Relaxed structures: Immm CsS(011) on P63/mmc WSe2(0001)

4 cells of CsS(011) on 12 of WSe2(0001), with [100] along [1-210]; the film is strained by −0.8% and −3.6% in the plane and +1.9% along its normal. The learned potential PET-MAD placed the film on the substrate, for up to three pairs of terminations. DFT then relaxed up to 6 Å on each side of the interface, with the rest of the substrate held and the rest of the film rigid, and the same atoms of each slab alone.

The interface (32 Cs, 32 S, 96 Se and 48 W atoms), relaxed in r2SCAN+rVV10:
208
Lattice="-4.949 -8.5719 0 9.8979 -5.7146 0 0 0 60.48" pbc="T T F"
Se 1.656 -10.484 6.983
Se 4.955 -10.484 6.983
Se -3.293 -7.626 6.983
Se 0.006 -7.626 6.983
Se 3.306 -7.626 6.983
Se 6.605 -7.626 6.983
Se -1.643 -4.769 6.983
Se 1.656 -4.769 6.983
Se 4.955 -4.769 6.983
Se 8.255 -4.769 6.983
Se 0.006 -1.912 6.983
Se 3.306 -1.912 6.983
W 4.953 -12.388 8.646
W 0.004 -9.531 8.646
W 3.303 -9.531 8.646
W 6.602 -9.531 8.646
W -1.646 -6.674 8.646
W 1.653 -6.674 8.646
W 4.953 -6.674 8.646
W 8.252 -6.674 8.646
W 0.004 -3.817 8.646
W 3.303 -3.817 8.646
W 6.602 -3.817 8.646
W 1.653 -0.959 8.646
Se 1.653 -10.484 10.307
Se 4.953 -10.484 10.307
Se -3.296 -7.627 10.307
Se 0.004 -7.627 10.307
Se 3.303 -7.627 10.307
Se 6.603 -7.627 10.307
Se -1.646 -4.769 10.307
Se 1.653 -4.769 10.307
Se 4.953 -4.769 10.307
Se 8.252 -4.769 10.307
Se 0.004 -1.912 10.307
Se 3.303 -1.912 10.307
Se 4.949 -12.382 13.623
Se 0 -9.524 13.623
Se 3.299 -9.524 13.623
Se 6.599 -9.524 13.623
Se -1.65 -6.667 13.623
Se 1.65 -6.667 13.623
Se 4.949 -6.667 13.623
Se 8.248 -6.667 13.623
Se 0 -3.81 13.623
Se 3.299 -3.81 13.623
Se 6.599 -3.81 13.623
Se 1.65 -0.952 13.623
W 1.65 -10.477 15.289
W 4.949 -10.477 15.289
W -3.299 -7.619 15.289
W 0 -7.619 15.289
W 3.299 -7.619 15.289
W 6.599 -7.619 15.289
W -1.65 -4.762 15.289
W 1.65 -4.762 15.289
W 4.949 -4.762 15.289
W 8.248 -4.762 15.289
W 0 -1.905 15.289
W 3.299 -1.905 15.289
Se 4.949 -12.382 16.955
Se 0 -9.524 16.955
Se 3.299 -9.524 16.955
Se 6.599 -9.524 16.955
Se -1.65 -6.667 16.955
Se 1.65 -6.667 16.955
Se 4.949 -6.667 16.955
Se 8.248 -6.667 16.955
Se 0 -3.81 16.955
Se 3.299 -3.81 16.955
Se 6.599 -3.81 16.955
Se 1.65 -0.952 16.955
Se 1.65 -10.477 20.164
Se 4.949 -10.477 20.164
Se -3.299 -7.619 20.164
Se 0 -7.619 20.164
Se 3.299 -7.619 20.164
Se 6.599 -7.619 20.164
Se -1.65 -4.762 20.164
Se 1.65 -4.762 20.164
Se 4.949 -4.762 20.164
Se 8.248 -4.762 20.164
Se 0 -1.905 20.164
Se 3.299 -1.905 20.164
W 4.949 -12.382 21.831
W 0 -9.524 21.831
W 3.299 -9.524 21.831
W 6.599 -9.524 21.831
W -1.65 -6.667 21.831
W 1.65 -6.667 21.831
W 4.949 -6.667 21.831
W 8.248 -6.667 21.831
W 0 -3.81 21.831
W 3.299 -3.81 21.831
W 6.599 -3.81 21.831
W 1.65 -0.952 21.831
Se 1.65 -10.477 23.497
Se 4.949 -10.477 23.497
Se -3.299 -7.619 23.497
Se 0 -7.619 23.497
Se 3.299 -7.619 23.497
Se 6.599 -7.619 23.497
Se -1.65 -4.762 23.497
Se 1.65 -4.762 23.497
Se 4.949 -4.762 23.497
Se 8.248 -4.762 23.497
Se 0 -1.905 23.497
Se 3.299 -1.905 23.497
Se 4.938 -12.372 26.78
Se -3.308 -9.511 26.78
Se -0.011 -9.514 26.779
Se 3.288 -9.515 26.779
Se 6.589 -9.515 26.781
Se -1.662 -6.654 26.784
Se 1.639 -6.657 26.78
Se 4.94 -6.652 26.783
Se 8.236 -6.657 26.781
Se -0.013 -3.804 26.781
Se 3.29 -3.801 26.781
Se 6.584 -3.802 26.783
W 3.289 -13.321 28.447
W -1.66 -10.469 28.445
W 1.637 -10.469 28.447
W 4.939 -10.467 28.444
W -0.013 -7.609 28.447
W 3.292 -7.608 28.444
W 6.586 -7.612 28.448
W 1.641 -4.75 28.446
W -0.008 -1.897 28.442
W -3.31 -7.606 28.45
W -1.664 -4.752 28.454
W 4.935 -4.749 28.456
Se 1.64 -12.37 30.121
Se 4.938 -12.373 30.115
Se -3.316 -9.513 30.107
Se -0.006 -9.514 30.109
Se 3.282 -9.51 30.105
Se 6.586 -9.513 30.121
Se -1.66 -6.658 30.123
Se 1.644 -6.664 30.104
Se 4.935 -6.658 30.119
Se 8.247 -6.661 30.102
Se -0.012 -3.796 30.113
Se 3.285 -3.797 30.123
Cs 4.629 -10.489 33.409
Cs -1.615 -9.822 33.426
Cs 0.846 -5.486 33.448
Cs 7.026 -6.171 33.454
S 1.609 -8.795 33.94
S -4.563 -8.068 33.966
S 4.081 -4.529 34.013
S -2.07 -3.745 33.989
S 4.177 -13.086 35.584
S 6.642 -8.802 35.601
S 0.441 -8.133 35.567
S 2.907 -3.839 35.619
Cs 1.205 -11.41 36.182
Cs 3.661 -7.149 36.191
Cs -2.491 -6.389 36.178
Cs -0.023 -2.09 36.198
Cs 4.245 -13.138 39.1
Cs 6.719 -8.852 39.1
Cs 0.533 -8.137 39.1
Cs 3.007 -3.851 39.1
S 1.3 -11.46 39.742
S 3.774 -7.174 39.742
S -2.412 -6.459 39.742
S 0.063 -2.173 39.742
S 6.269 -11.414 41.288
S 0.082 -10.699 41.288
S 8.743 -7.128 41.288
S 2.557 -6.413 41.288
Cs 3.321 -9.74 41.927
Cs -2.865 -9.025 41.927
Cs 5.795 -5.454 41.927
Cs -0.391 -4.739 41.927
Cs 6.422 -11.537 44.862
Cs 0.236 -10.823 44.862
Cs 8.896 -7.251 44.862
Cs 2.71 -6.537 44.862
S 3.477 -9.859 45.504
S -2.709 -9.145 45.504
S 5.952 -5.574 45.504
S -0.234 -4.859 45.504
S 2.26 -9.099 47.05
S -3.927 -8.385 47.05
S 4.734 -4.813 47.05
S -1.452 -4.099 47.05
Cs 3.024 -12.425 47.69
Cs 5.498 -8.139 47.69
Cs -0.688 -7.425 47.69
Cs 1.786 -3.139 47.69
Cs 2.387 -9.218 50.617
Cs -3.799 -8.504 50.617
Cs 4.861 -4.932 50.617
Cs -1.325 -4.218 50.617
S 3.148 -12.514 51.219
S 5.622 -8.227 51.219
S -0.564 -7.513 51.219
S 1.91 -3.227 51.219
S 1.956 -11.83 52.83
S 4.43 -7.544 52.83
S -1.756 -6.83 52.83
S 0.719 -2.544 52.83
Cs 5.164 -10.818 53.437
Cs -1.023 -10.104 53.437
Cs 7.638 -6.532 53.437
Cs 1.452 -5.818 53.437

The strained slab of Immm CsS(011) alone (32 Cs and 32 S atoms), relaxed in r2SCAN+rVV10:
64
Lattice="-4.949 -8.5719 0 9.8979 -5.7146 0 0 0 33.6" pbc="T T F"
Cs 4.661 -10.497 6.778
Cs -1.524 -9.783 6.777
Cs 7.135 -6.212 6.778
Cs 0.949 -5.496 6.777
S 1.685 -8.779 7.359
S -4.501 -8.065 7.359
S 4.16 -4.493 7.359
S -2.027 -3.779 7.359
S 4.2 -13.089 8.959
S 6.675 -8.803 8.96
S 0.488 -8.088 8.958
S 2.962 -3.801 8.958
Cs 1.251 -11.385 9.588
Cs 3.725 -7.098 9.587
Cs -2.46 -6.385 9.587
Cs 0.014 -2.1 9.588
Cs 4.312 -13.175 12.496
Cs 6.786 -8.889 12.496
Cs 0.6 -8.175 12.496
Cs 3.075 -3.889 12.496
S 1.367 -11.497 13.138
S 3.842 -7.211 13.138
S -2.345 -6.497 13.138
S 0.13 -2.211 13.138
S 6.336 -11.451 14.684
S 0.149 -10.737 14.684
S 8.81 -7.165 14.684
S 2.624 -6.451 14.684
Cs 3.388 -9.777 15.323
Cs -2.798 -9.063 15.323
Cs 5.863 -5.491 15.323
Cs -0.323 -4.777 15.323
Cs 6.489 -11.575 18.259
Cs 0.303 -10.861 18.259
Cs 8.964 -7.289 18.259
Cs 2.778 -6.575 18.259
S 3.545 -9.897 18.9
S -2.642 -9.183 18.9
S 6.019 -5.611 18.9
S -0.167 -4.897 18.9
S 2.327 -9.137 20.446
S -3.859 -8.422 20.446
S 4.801 -4.851 20.446
S -1.385 -4.136 20.446
Cs 3.091 -12.463 21.086
Cs 5.566 -8.177 21.086
Cs -0.621 -7.463 21.086
Cs 1.854 -3.177 21.086
Cs 2.454 -9.256 24.013
Cs -3.732 -8.542 24.013
Cs 4.929 -4.97 24.013
Cs -1.258 -4.256 24.013
S 3.215 -12.551 24.615
S 5.689 -8.265 24.615
S -0.497 -7.551 24.615
S 1.978 -3.265 24.615
S 2.023 -11.867 26.226
S 4.497 -7.582 26.226
S -1.689 -6.867 26.226
S 0.786 -2.581 26.226
Cs 5.231 -10.856 26.833
Cs -0.955 -10.141 26.833
Cs 7.705 -6.57 26.833
Cs 1.519 -5.855 26.833
